Relaxed structures: Pnma Ca2Si(100) on R-3m Bi4Te3(10-14)

3 cells of Ca2Si(100) on 2 of Bi4Te3(10-14), with [001] along [1-210]; the film is strained by +4.8% and −1.0% in the plane and −1.4% along its normal. The learned potential PET-MAD placed the film on the substrate, for up to three pairs of terminations. DFT then relaxed up to 6 Å on each side of the interface, with the rest of the substrate held and the rest of the film rigid, and the same atoms of each slab alone.

The interface (56 Bi, 72 Ca, 36 Si and 42 Te atoms), relaxed in r2SCAN+rVV10:
206
Lattice="8.9078 0 0 0 15.1251 0 0 0 60.48" pbc="T T F"
Bi 2.225 0.629 6.77
Bi 6.679 0.629 6.77
Te 4.45 2.676 6.783
Te 8.904 2.676 6.783
Bi 2.224 4.865 7.852
Bi 6.677 4.865 7.852
Te 0.003 7.001 8.101
Te 4.457 7.001 8.101
Bi 2.225 9.457 8.812
Bi 6.679 9.457 8.812
Te 0 11.481 9.272
Te 4.454 11.481 9.272
Bi 2.23 14.61 9.548
Bi 6.684 14.61 9.548
Bi 0.003 1.409 10.362
Bi 4.457 1.409 10.362
Te 2.227 4.144 10.703
Te 6.681 4.144 10.703
Bi 4.452 6.239 11.257
Bi 8.905 6.239 11.257
Te 2.228 8.551 11.746
Te 6.681 8.551 11.746
Bi 0 10.892 12.317
Bi 4.454 10.892 12.317
Te 2.227 12.925 12.949
Te 6.681 12.925 12.949
Bi 0 0.67 13.279
Bi 4.454 0.67 13.279
Bi 2.227 2.652 13.929
Bi 6.681 2.652 13.929
Te 0 5.521 14.259
Te 4.454 5.521 14.259
Bi 2.227 7.554 14.891
Bi 6.681 7.554 14.891
Te 0 9.879 15.418
Te 4.454 9.879 15.418
Bi 2.227 12.204 15.944
Bi 6.681 12.204 15.944
Te 0 14.237 16.576
Te 4.454 14.237 16.576
Bi 2.227 1.981 16.906
Bi 6.681 1.981 16.906
Bi 0 3.963 17.556
Bi 4.454 3.963 17.556
Te 2.227 6.833 17.886
Te 6.681 6.833 17.886
Bi 0 8.866 18.518
Bi 4.454 8.866 18.518
Te 2.227 11.19 19.045
Te 6.681 11.19 19.045
Bi 0 13.515 19.571
Bi 4.454 13.515 19.571
Te 2.227 0.423 20.204
Te 6.681 0.423 20.204
Bi 0 3.293 20.533
Bi 4.454 3.293 20.533
Bi 2.227 5.275 21.184
Bi 6.681 5.275 21.184
Te 0 8.144 21.514
Te 4.454 8.144 21.514
Bi 2.227 10.177 22.146
Bi 6.681 10.177 22.146
Te 0 12.502 22.672
Te 4.454 12.502 22.672
Bi 2.227 14.827 23.199
Bi 6.681 14.827 23.199
Te 0 1.735 23.831
Te 4.454 1.735 23.831
Bi 2.227 4.604 24.161
Bi 6.681 4.604 24.161
Bi 0 6.586 24.811
Bi 4.454 6.586 24.811
Te 2.227 9.456 25.141
Te 6.681 9.456 25.141
Bi 0 11.489 25.773
Bi 4.454 11.489 25.773
Te 6.669 13.794 26.229
Te 2.205 13.797 26.258
Bi 4.431 1.134 26.854
Bi 8.843 1.076 26.895
Te 2.166 3.017 27.467
Te 6.646 3.027 27.553
Bi 4.461 5.896 27.799
Bi 8.902 5.909 27.804
Bi 6.675 7.929 28.208
Bi 2.225 7.93 28.286
Te 4.477 10.732 28.584
Te 0.038 10.892 28.812
Bi 2.379 12.848 29.335
Bi 6.55 12.906 29.389
Te 8.852 14.942 30.094
Te 4.511 15.061 30.085
Bi 3.565 3.762 30.683
Ca 0.033 8.507 30.779
Ca 3.582 6.868 31.204
Bi 6.541 3.748 31.319
Bi 2.97 10.074 31.612
Bi 6.235 10.839 31.844
Ca 0.65 2.243 31.904
Te 6.474 6.969 31.903
Ca 0.295 12.443 32.083
Te 0.847 5.784 32.28
Ca 3.915 13.099 32.455
Ca 4.099 1.603 32.801
Si 2.587 4.21 33.333
Si 6.814 2.606 33.751
Si 1.534 10.192 33.803
Si 1.895 14.858 33.807
Si 6.481 12.403 34.043
Ca 7.821 14.996 34.127
Si 5.348 7.433 34.274
Ca 7.705 5.335 34.436
Ca 7.707 9.614 34.552
Ca 2.273 7.314 34.724
Ca 4.283 10.259 35.141
Ca 1.173 2.218 35.491
Ca 4.519 4.701 35.496
Ca 4.3 14.657 35.636
Ca 0.97 12.542 35.656
Ca 6.501 2.257 36.727
Ca 6.472 12.323 36.943
Ca 6.427 7.394 36.994
Si 7.963 14.88 37.323
Si 3.536 2.281 37.43
Si 7.957 4.771 37.421
Si 3.536 7.323 37.43
Si 3.536 12.364 37.43
Si 7.986 9.892 37.58
Ca 1.98 4.797 38.107
Ca 1.98 9.838 38.107
Ca 1.98 14.88 38.107
Ca 5.516 4.801 39.17
Ca 5.516 9.843 39.17
Ca 5.516 14.885 39.17
Ca 8.747 2.274 39.407
Ca 8.747 7.316 39.407
Ca 8.747 12.357 39.407
Ca 3.378 2.281 40.467
Ca 3.378 7.322 40.467
Ca 3.378 12.364 40.467
Si 1.828 4.79 41.14
Si 1.828 9.832 41.14
Si 1.828 14.874 41.14
Si 6.28 2.273 41.178
Si 6.28 7.315 41.178
Si 6.28 12.357 41.178
Ca 7.833 4.802 41.85
Ca 7.833 9.843 41.85
Ca 7.833 14.885 41.85
Ca 4.296 4.795 42.91
Ca 4.296 9.837 42.91
Ca 4.296 14.879 42.91
Ca 1.062 2.28 43.147
Ca 1.062 7.322 43.147
Ca 1.062 12.364 43.147
Ca 6.436 2.276 44.212
Ca 6.436 7.317 44.212
Ca 6.436 12.359 44.212
Si 3.536 2.281 44.918
Si 7.987 4.804 44.888
Si 3.536 7.323 44.918
Si 7.987 9.846 44.888
Si 3.536 12.364 44.918
Si 7.987 14.887 44.888
Ca 1.98 4.797 45.595
Ca 1.98 9.838 45.595
Ca 1.98 14.88 45.595
Ca 5.516 4.801 46.658
Ca 5.516 9.843 46.658
Ca 5.516 14.885 46.658
Ca 8.747 2.274 46.894
Ca 8.747 7.316 46.894
Ca 8.747 12.357 46.894
Ca 3.378 2.281 47.954
Ca 3.378 7.322 47.954
Ca 3.378 12.364 47.954
Si 1.828 4.79 48.628
Si 1.828 9.832 48.628
Si 1.828 14.874 48.628
Si 6.28 2.273 48.665
Si 6.28 7.315 48.665
Si 6.28 12.357 48.665
Ca 7.829 4.793 49.277
Ca 7.829 9.835 49.277
Ca 7.829 14.877 49.277
Ca 4.307 4.797 50.396
Ca 4.307 9.839 50.396
Ca 4.307 14.88 50.396
Ca 1.064 2.274 50.703
Ca 1.064 7.316 50.703
Ca 1.064 12.357 50.703
Ca 6.558 2.274 51.65
Ca 6.558 7.316 51.65
Ca 6.558 12.357 51.65
Si 7.91 4.795 52.23
Si 7.91 9.837 52.23
Si 7.91 14.878 52.23
Si 3.623 2.277 52.655
Si 3.623 7.319 52.655
Si 3.623 12.361 52.655
Ca 1.721 4.797 53.187
Ca 1.721 9.838 53.187
Ca 1.721 14.88 53.187
Ca 5.351 4.795 53.783
Ca 5.351 9.837 53.783
Ca 5.351 14.879 53.783

The strained slab of Pnma Ca2Si(100) alone (72 Ca and 36 Si atoms), relaxed in r2SCAN+rVV10:
108
Lattice="8.9078 0 0 0 15.1251 0 0 0 34.56" pbc="T T F"
Ca 0.021 2.215 6.508
Ca 0.02 7.26 6.509
Ca 0.019 12.299 6.508
Ca 3.644 2.216 7.093
Ca 3.644 7.254 7.09
Ca 3.643 12.3 7.09
Si 1.73 4.737 7.647
Si 1.73 9.778 7.647
Si 1.73 14.82 7.647
Si 6.366 2.215 8.088
Si 6.365 7.259 8.089
Si 6.365 12.298 8.089
Ca 7.709 4.737 8.652
Ca 7.71 9.778 8.655
Ca 7.709 14.819 8.654
Ca 4.282 4.737 9.581
Ca 4.283 9.776 9.576
Ca 4.282 14.818 9.579
Ca 1.04 2.213 9.911
Ca 1.042 7.254 9.911
Ca 1.043 12.296 9.91
Ca 6.422 2.215 11.03
Ca 6.422 7.257 11.031
Ca 6.422 12.298 11.031
Si 3.523 2.216 11.664
Si 7.996 4.735 11.689
Si 3.523 7.258 11.664
Si 7.996 9.777 11.69
Si 3.523 12.3 11.664
Si 7.996 14.819 11.69
Ca 1.967 4.732 12.341
Ca 1.967 9.774 12.341
Ca 1.967 14.816 12.341
Ca 5.503 4.737 13.404
Ca 5.503 9.778 13.404
Ca 5.503 14.82 13.404
Ca 8.735 2.21 13.64
Ca 8.735 7.251 13.64
Ca 8.735 12.293 13.64
Ca 3.365 2.216 14.7
Ca 3.365 7.258 14.7
Ca 3.365 12.3 14.7
Si 6.268 2.209 15.411
Si 1.816 4.726 15.374
Si 6.268 7.251 15.411
Si 1.816 9.767 15.374
Si 6.268 12.292 15.411
Si 1.816 14.809 15.374
Ca 7.82 4.737 16.083
Ca 7.82 9.779 16.083
Ca 7.82 14.821 16.083
Ca 4.283 4.731 17.144
Ca 4.283 9.773 17.144
Ca 4.283 14.814 17.144
Ca 1.049 2.216 17.381
Ca 1.049 7.258 17.381
Ca 1.049 12.299 17.381
Ca 6.423 2.211 18.445
Ca 6.423 7.253 18.445
Ca 6.423 12.295 18.445
Si 7.974 4.74 19.121
Si 7.974 9.781 19.121
Si 7.974 14.823 19.121
Si 3.523 2.216 19.151
Si 3.523 7.258 19.151
Si 3.523 12.3 19.151
Ca 1.967 4.732 19.829
Ca 1.967 9.774 19.829
Ca 1.967 14.816 19.829
Ca 5.503 4.737 20.891
Ca 5.503 9.778 20.891
Ca 5.503 14.82 20.891
Ca 8.735 2.21 21.128
Ca 8.735 7.251 21.128
Ca 8.735 12.293 21.128
Ca 3.365 2.216 22.188
Ca 3.365 7.258 22.188
Ca 3.365 12.3 22.188
Si 6.268 2.209 22.899
Si 1.816 4.726 22.861
Si 6.268 7.251 22.899
Si 1.816 9.767 22.861
Si 6.268 12.292 22.899
Si 1.816 14.809 22.861
Ca 7.816 4.729 23.511
Ca 7.816 9.771 23.511
Ca 7.816 14.812 23.511
Ca 4.295 4.733 24.63
Ca 4.295 9.774 24.63
Ca 4.295 14.816 24.63
Ca 1.051 2.21 24.936
Ca 1.051 7.251 24.936
Ca 1.051 12.293 24.936
Ca 6.546 2.21 25.884
Ca 6.546 7.251 25.884
Ca 6.546 12.293 25.884
Si 7.897 4.731 26.463
Si 7.897 9.772 26.463
Si 7.897 14.814 26.463
Si 3.611 2.213 26.889
Si 3.611 7.255 26.889
Si 3.611 12.296 26.889
Ca 1.708 4.732 27.421
Ca 1.708 9.774 27.421
Ca 1.708 14.816 27.421
Ca 5.338 4.731 28.017
Ca 5.338 9.772 28.017
Ca 5.338 14.814 28.017
